Relaxed structures: amorphous Ge40Si20S40

A learned potential made each cell by melting and quenching, and set its density. DFT then relaxed only the atoms.

A cell of the glass (32 Ge, 32 S and 16 Si atoms), relaxed in r2SCAN-D3:
80
Lattice="12.8147 0 0 0 12.8147 0 0 0 12.8147" pbc="T T T"
S 6.287 0.901 0.005
S 0.721 7.862 0.225
Ge 10.943 7.974 0.229
Si 0.983 2.595 0.253
Si 1.113 10.068 0.253
S 7.484 5.883 0.778
Ge 9.341 4.385 1.022
S 3.071 10.426 0.991
S 2.832 1.798 1.157
Ge 4.535 3.449 1.176
Ge 10.431 10.266 1.308
S 12.624 11.16 1.376
S 12.451 3.235 1.773
S 10.822 6.245 1.77
Ge 3.663 4.997 2.869
S 10.8 0.522 3.034
Ge 7.287 5.58 2.976
Ge 6.178 3.346 3.057
Si 12.595 1.722 3.335
Ge 2.182 1.052 3.518
Ge 10.754 9.689 3.768
Ge 9.631 6.393 3.887
Si 5.284 6.481 3.863
S 4.813 8.559 3.882
S 8.919 8.473 4.377
S 1.568 8.682 4.403
Ge 2.557 3.438 4.468
S 6.067 0.174 4.701
Si 10.881 11.957 4.731
S 11.864 2.775 5.098
Si 6.227 2.195 5.221
Ge 12.32 8.646 5.389
S 0.108 11.973 5.409
Ge 11.776 6.233 5.47
Si 3.401 8.723 5.528
Si 0.521 4.296 5.588
Ge 6.088 10.767 5.702
Ge 5.175 5.766 6.12
Ge 4.389 3.448 6.151
S 3.85 10.549 6.494
Ge 8.343 2.078 6.63
Ge 9.42 12.596 6.569
S 3.504 7.069 6.914
S 7.162 6.057 7.112
S 10.989 5.879 7.665
Ge 11.729 9.484 7.734
Ge 0.34 11.675 7.731
Ge 7.643 11.287 7.753
Si 0.349 3.53 7.872
Ge 10.902 2.603 8.145
Ge 11.106 0.174 8.276
S 1.776 1.915 8.257
Si 3.651 2.979 8.355
Ge 9.369 9.668 8.63
Ge 7.338 2.088 8.951
Si 11.702 7.425 8.955
Ge 6.433 6.473 9.264
S 5.043 1.73 9.416
S 1.045 6.968 9.492
S 3.538 4.672 9.64
Ge 7.819 12.641 9.828
Ge 1.297 4.608 9.924
S 8.444 7.833 9.963
Ge 7.375 4.212 10.269
Si 10.14 12.515 10.386
S 10.956 3.099 10.489
S 10.328 10.374 10.643
S 4.158 11.675 10.624
Si 10.263 6.936 10.799
S 1.052 10.266 10.9
Si 1.682 8.269 11.106
S 3.791 8.103 11.221
Ge 9.557 4.665 11.351
Si 6.129 12.09 11.416
Ge 5.737 2.851 11.745
S 0.369 1.018 11.845
Si 4.24 10.091 12.037
Ge 10.839 1.294 12.17
S 1.191 4.575 12.169
S 6.303 10.243 12.56

A cell of the glass (32 Ge, 32 S and 16 Si atoms), relaxed in r2SCAN-D3:
80
Lattice="12.8147 0 0 0 12.8147 0 0 0 12.8147" pbc="T T T"
S 4.968 4.794 0.119
Ge 10.566 5.342 0.943
S 11.842 11.034 1.052
S 8.517 10.386 1.208
Si 4.031 0.553 1.44
Ge 11.257 7.768 1.368
S 8.123 5.829 1.487
S 2.944 11.515 1.544
Ge 1.559 5.496 1.67
Si 3.961 5.643 1.822
Ge 3.372 8.01 1.886
Ge 0.861 7.961 2.081
Ge 11.945 1.327 2.159
Si 10.082 11.415 2.203
S 2.803 2.044 2.323
S 9.707 0.669 2.37
S 5.835 0.905 2.536
Ge 11.184 3.731 2.723
S 10.479 8.045 3.513
Si 4.514 2.253 3.587
Ge 0.454 4.647 3.746
Ge 5.015 4.585 3.7
Ge 7.43 5.225 3.742
Si 10.552 10.112 4.09
S 4.844 10.52 4.214
Ge 3.667 8.58 4.348
Ge 9.467 3.754 4.508
Ge 1.063 8.665 4.498
S 7.315 7.295 4.738
Ge 7.637 12.197 4.698
S 12.523 10.564 4.978
Ge 0.379 6.48 5.493
Ge 8.764 1.552 5.556
Ge 1.453 3.235 5.572
Si 5.403 7.399 5.707
S 9.211 10.468 5.742
Ge 3.653 1.941 5.793
Ge 4.437 5.274 6.004
Si 4.578 11.394 6.141
S 2.86 12.689 6.13
Si 10.539 4.514 6.523
S 11.276 6.526 6.691
S 6.328 12.415 6.655
Ge 2.106 5.29 6.803
Ge 12.248 2.75 6.908
Ge 10.691 0.84 7.006
Ge 11.133 11.132 7.209
Ge 5.109 3.301 7.353
Ge 7.631 2.677 7.494
S 3.983 10.044 7.71
Si 5.43 8.479 7.805
S 8.985 4.508 8.003
S 0.893 11.641 8.417
S 7.29 8.777 8.878
Ge 0.499 2.704 9.105
Si 2.144 4.473 9.114
S 4.578 7.092 9.204
Ge 2.111 0.692 9.338
Si 9.908 1.155 9.343
S 7.792 1.513 9.433
S 4.109 3.554 9.384
Ge 10.297 10.197 10.077
Si 6.393 7.422 10.27
Si 0.97 10.781 10.313
Ge 11.276 2.859 10.448
S 12.47 9.238 10.622
S 1.901 5.955 10.683
S 7.479 5.625 10.777
S 10.465 12.436 10.758
S 2.923 10.166 11.06
Ge 11.161 5.28 11.32
S 0.961 12.66 11.521
S 4.353 0.593 12.143
Si 0.692 4.944 12.179
S 6.137 8.113 12.303
Si 2.862 11.893 12.268
S 1.391 2.941 12.404
Ge 12.11 1.986 12.548
Si 6.663 6.068 12.694
Ge 10.297 9.672 12.745

A cell of the glass (32 Ge, 32 S and 16 Si atoms), relaxed in r2SCAN-D3:
80
Lattice="12.8147 0 0 0 12.8147 0 0 0 12.8147" pbc="T T T"
Si 2.206 8.967 0.242
Si 7.954 7.876 0.376
S 4.938 12.316 0.374
Ge 10.371 1.344 0.536
S 10.009 8.411 0.522
Ge 11.006 11.665 0.461
S 0.767 7.498 0.761
Ge 7.699 5.65 1.07
Ge 3.86 5.037 1.172
S 6.753 9.42 1.153
Ge 2.293 3.171 1.413
S 11.375 5.613 2.128
S 2.856 9.89 2.068
Ge 6.962 2.416 2.171
Ge 5.14 0.613 2.377
Ge 1.984 6.265 2.43
Ge 5.922 4.712 2.451
Si 11.193 2.117 2.661
Ge 0.144 3.872 2.669
Si 9.297 5.174 2.717
Si 2.977 1.57 3.095
S 12.077 0.225 3.321
Ge 9.062 2.885 3.508
Si 2.908 8.231 3.55
S 5.133 11.704 3.971
S 8.722 6.746 4.069
Si 1.073 0.868 4.327
Ge 6.509 6.156 4.458
Ge 5.108 8.293 4.732
S 4.014 2.022 4.985
Si 0.429 4.304 5.045
S 1.372 8.611 5.036
S 1.902 12.014 5.383
S 2.372 5.226 5.507
Ge 11.507 6.038 5.648
Ge 6.502 10.338 5.583
Si 3.961 12.731 5.552
Si 8.258 3.243 5.685
S 0.499 2.273 5.841
Ge 6.01 4.248 5.961
S 7.843 1.296 6.52
Si 1.661 7.022 6.523
Ge 9.985 4.425 6.876
S 5.08 7.751 7.011
Ge 4.893 11.389 7.406
S 12.705 6.686 7.583
S 8.476 7.547 7.947
S 10.331 11.146 7.939
Si 3.238 7.89 8.069
S 11.11 3.024 8.222
S 6.41 4.628 8.274
Si 8.378 5.465 8.343
Ge 2.676 10.383 8.305
Ge 7.514 1.931 8.626
S 0.115 0.316 9.228
Ge 6.502 12.504 9.157
Ge 8.587 10.806 9.488
Si 11.571 11.505 9.593
Ge 9.691 2.538 9.865
Ge 9.224 8.318 9.985
Ge 3.501 6.057 10.18
S 12.63 9.758 10.324
S 9.106 4.897 10.39
S 3.068 11.284 10.438
S 1.709 4.628 10.622
S 4.426 2.414 10.951
S 10.043 12.037 11.01
S 7.191 7.72 11.147
Si 0.437 1.132 11.173
Si 1.399 10.6 11.512
Ge 6.037 0.631 11.584
Ge 2.238 2.696 11.738
Ge 4.988 4.625 11.659
Ge 5.731 9.631 11.842
Ge 7.457 4.303 11.91
S 11.806 2.49 11.954
S 3.831 7.955 12.051
Ge 7.909 2.007 12.694
Ge 11.345 6.575 12.669
S 0.531 12.324 12.655

A cell of the glass (32 Ge, 32 S and 16 Si atoms), relaxed in r2SCAN-D3:
80
Lattice="12.8147 0 0 0 12.8147 0 0 0 12.8147" pbc="T T T"
Ge 10.88 4.076 0.014
Ge 4.966 0.084 0.13
Si 3.999 5.015 0.227
Ge 5.269 8.853 0.229
S 3.627 7.197 0.492
S 2.064 4.319 0.585
Ge 3.818 10.765 0.613
Ge 8.421 3.896 0.744
S 11.725 1.986 0.889
S 0.046 8.486 0.99
Ge 8.034 1.485 1.133
S 9.904 10.344 1.433
Ge 5.689 1.621 1.962
Ge 5.374 4.158 2.022
S 11.628 5.122 1.992
S 6.532 8.45 1.994
Si 11.761 9.709 2.318
Ge 10.165 0.698 2.355
Si 11.946 3.145 2.739
Ge 1.557 5.232 2.688
S 3.504 10.385 2.827
Ge 7.598 4.824 3.001
S 12.752 11.44 3.128
Si 5.406 9.613 3.371
S 1.05 3.067 3.608
S 4.041 4.915 3.761
S 10.468 2.385 3.999
S 11.595 8.59 4.137
S 6.838 11.091 4.056
Ge 5.605 1.173 4.485
S 7.154 2.926 4.608
Ge 3.687 2.998 4.86
Si 12.353 10.409 4.956
S 5.164 8.458 5.142
Si 6.756 9.756 5.754
S 8.578 8.637 5.935
S 10.743 11.503 6.026
Ge 8.59 3.931 6.244
S 1.134 10.387 6.279
Ge 5.423 0.32 7.005
S 3.619 3.712 6.987
S 12.754 3.585 7.09
S 9.348 1.854 7.182
Si 9.718 9.942 7.222
Ge 6.655 6.391 7.818
Ge 6.019 10.732 7.763
Ge 12.476 11.134 7.993
Ge 7.614 0.624 8.102
Si 3.751 1.874 8.093
S 6.978 4.025 8.134
Ge 11.167 5.022 8.093
S 11.279 9.005 8.229
S 1.842 0.916 8.319
Ge 8.263 11.159 8.708
Si 0.465 2.533 8.811
Si 10.203 2.992 8.919
S 8.536 7.077 8.98
Ge 3.882 6.557 9.192
Ge 4.891 9.055 9.253
S 11.547 1.526 9.728
S 3.62 10.866 9.836
Si 8.159 3.492 9.947
Ge 4.679 2.454 10.247
Ge 6.938 1.509 10.261
S 1.242 3.804 10.329
Ge 0.197 7.329 10.336
Ge 12.139 5.047 10.561
Si 4.911 4.824 10.891
Si 7.919 7.042 11.027
Ge 6.545 8.946 11.032
Ge 2.503 7.517 11.147
Si 8.185 10.707 11.111
S 0.385 10.924 11.277
Ge 2.429 10.011 11.503
Ge 7.226 4.869 11.614
S 3.485 1.227 11.711
Si 12.213 9.087 11.811
Ge 7.315 12.806 12.084
Si 9.953 9.502 12.265
S 9.44 7.397 12.475

A cell of the glass (32 Ge, 32 S and 16 Si atoms), relaxed in r2SCAN-D3:
80
Lattice="12.8147 0 0 0 12.8147 0 0 0 12.8147" pbc="T T T"
S 8.016 5.071 0.246
S 8.747 1.84 0.293
S 2.927 0.383 0.531
S 12.771 8.46 0.541
S 6.546 12.307 0.54
Si 6.414 6.36 0.591
Ge 2.936 10.911 0.868
Ge 1.104 6.44 1.044
Ge 3.398 7.389 1.008
S 4.642 5.412 1.195
Ge 0.488 10.665 1.405
Si 7.765 0.705 1.81
S 7.039 7.965 1.886
S 0.123 5.323 2.724
S 9.416 12.564 2.782
S 6.321 1.62 3.075
Ge 3.73 10.464 3.184
Ge 3.393 7.982 3.455
Ge 5.848 7.876 3.796
S 2.824 12.265 4.259
Ge 8.133 4.403 4.393
Ge 5.788 10.211 4.504
S 12.659 0.58 4.65
Si 9.055 0.209 4.829
Si 0.455 5.79 4.812
S 0.245 9.83 4.889
Ge 7.511 2.024 4.964
Ge 6.406 5.898 5.173
Si 1.047 11.73 5.291
S 0.474 3.733 5.519
S 11.45 6.803 5.467
Ge 2.527 6.958 5.589
S 8.869 9.243 5.61
Si 10.069 5.189 5.666
Ge 7.724 11.21 5.741
Si 10.996 0.968 5.944
Ge 4.305 5.242 6.231
Si 11.326 3.333 6.301
Ge 4.7 10.022 6.794
Ge 4.164 2.745 6.902
Si 8.2 5.91 6.945
Ge 6.301 1.346 7.058
Si 8.059 8.283 7.317
Ge 0.007 9.743 7.275
S 1.256 11.772 7.399
Ge 2.462 8.874 7.524
S 5.944 8.301 7.774
Ge 6.343 11.686 7.751
S 10.847 0.132 7.911
Ge 2.056 3.023 8.321
S 11.216 3.699 8.404
S 1.553 5.254 8.368
Ge 5.053 5.336 8.633
Ge 7.621 2.434 8.94
S 9.041 9.049 9.04
Ge 7.497 4.948 9.083
Ge 10.12 1.855 9.202
S 4.267 3.167 9.213
Ge 3.041 6.149 9.807
Ge 7.42 10.545 9.806
S 3.577 11.87 10.14
Ge 2.592 8.518 10.299
Si 1.334 2.191 10.53
S 12.201 6.668 10.531
S 12.202 10.268 10.503
S 6.378 1.516 10.61
S 8.994 11.991 10.748
Ge 11.776 1.996 11.093
Ge 8.5 6.368 11.136
Si 0.336 8.483 11.202
Si 2.17 0.082 11.383
S 6.21 7.265 11.393
Ge 4.061 10.094 11.588
S 1.896 3.973 11.66
Si 7.722 0.467 11.842
Si 0.112 5.201 11.974
Ge 6.527 9.577 11.997
Si 0.241 11.658 11.982
S 11.248 3.915 12.209
S 11.664 0.352 12.603

A cell of the glass (32 Ge, 32 S and 16 Si atoms), relaxed in r2SCAN-D3:
80
Lattice="12.8147 0 0 0 12.8147 0 0 0 12.8147" pbc="T T T"
S 6.216 2.929 0.011
S 3.72 6.591 0.187
S 2.245 2.476 0.417
S 5.172 12.724 0.729
Ge 0.975 0.384 0.777
Si 1.207 9.11 0.992
Ge 2.562 11.178 1.175
Si 2.754 7.471 1.872
Ge 7.54 6.13 2.016
Si 10.469 10.459 2.045
Ge 6.613 8.557 2.129
Si 1.805 3.148 2.363
S 12.213 9.021 2.417
S 0.29 4.676 2.452
S 9.633 6.309 2.914
S 11.051 12.333 2.941
S 1.569 1.18 3.235
S 7.131 4.217 3.153
Si 1.92 5.793 3.291
Ge 4.38 8.622 3.276
S 7.545 11.892 3.271
S 3.344 4.185 3.432
Ge 8.509 9.736 3.355
Ge 3.76 11.028 3.373
Si 9.009 4.622 4.073
S 10.533 3.088 4.153
Ge 5.527 12.619 4.412
Ge 9.344 12.718 4.64
Ge 0.499 9.253 4.723
Ge 0.133 0.269 4.871
Ge 1.953 11.197 5.078
Ge 1.658 7.097 5.291
Ge 9.333 10.378 5.602
Ge 3.893 8.1 5.688
Si 10.469 3.575 6.226
S 8.768 4.815 6.199
Ge 11.449 9.413 6.384
S 10.924 7.204 6.545
S 5.434 4.946 6.556
S 7.329 7.786 6.55
Ge 5.569 11.3 6.719
S 12.447 4.263 6.932
Si 0.031 6.434 6.896
Ge 3.284 10.146 6.968
Si 5.433 6.963 7.117
S 4.045 2.054 7.188
Ge 7.621 9.915 7.296
Ge 3.385 4.31 7.546
S 10.083 2.09 7.719
S 0.523 0.684 8.162
S 6.458 12.801 8.47
Si 5.31 1.804 8.816
Ge 11.699 9.908 8.874
Si 11.731 1.753 9.1
S 0.589 6.469 9.062
Ge 11.293 4.997 9.176
S 6.892 3.191 9.343
Ge 3.046 9.2 9.35
Ge 4.6 7.191 9.379
Ge 9.069 9.77 9.532
Si 12.645 12.023 9.591
S 8.713 7.606 9.939
Si 0.71 8.588 9.898
Ge 3.845 4.889 10.072
Ge 3.491 11.573 10.1
S 12.38 3.351 10.319
S 10.989 0.284 10.43
Ge 7.738 0.333 10.631
S 4.075 1.631 10.573
Ge 6.629 7.603 10.864
Si 5.916 4.131 11.073
S 1.282 11.729 11.115
Si 8.285 10.859 11.694
Si 5.741 1.066 11.891
Ge 2.116 5.257 11.939
S 7.223 5.67 11.913
S 0.326 8.114 12.025
Ge 4.403 10.878 12.376
Ge 6.473 9.441 12.575
S 10.253 10.529 12.71
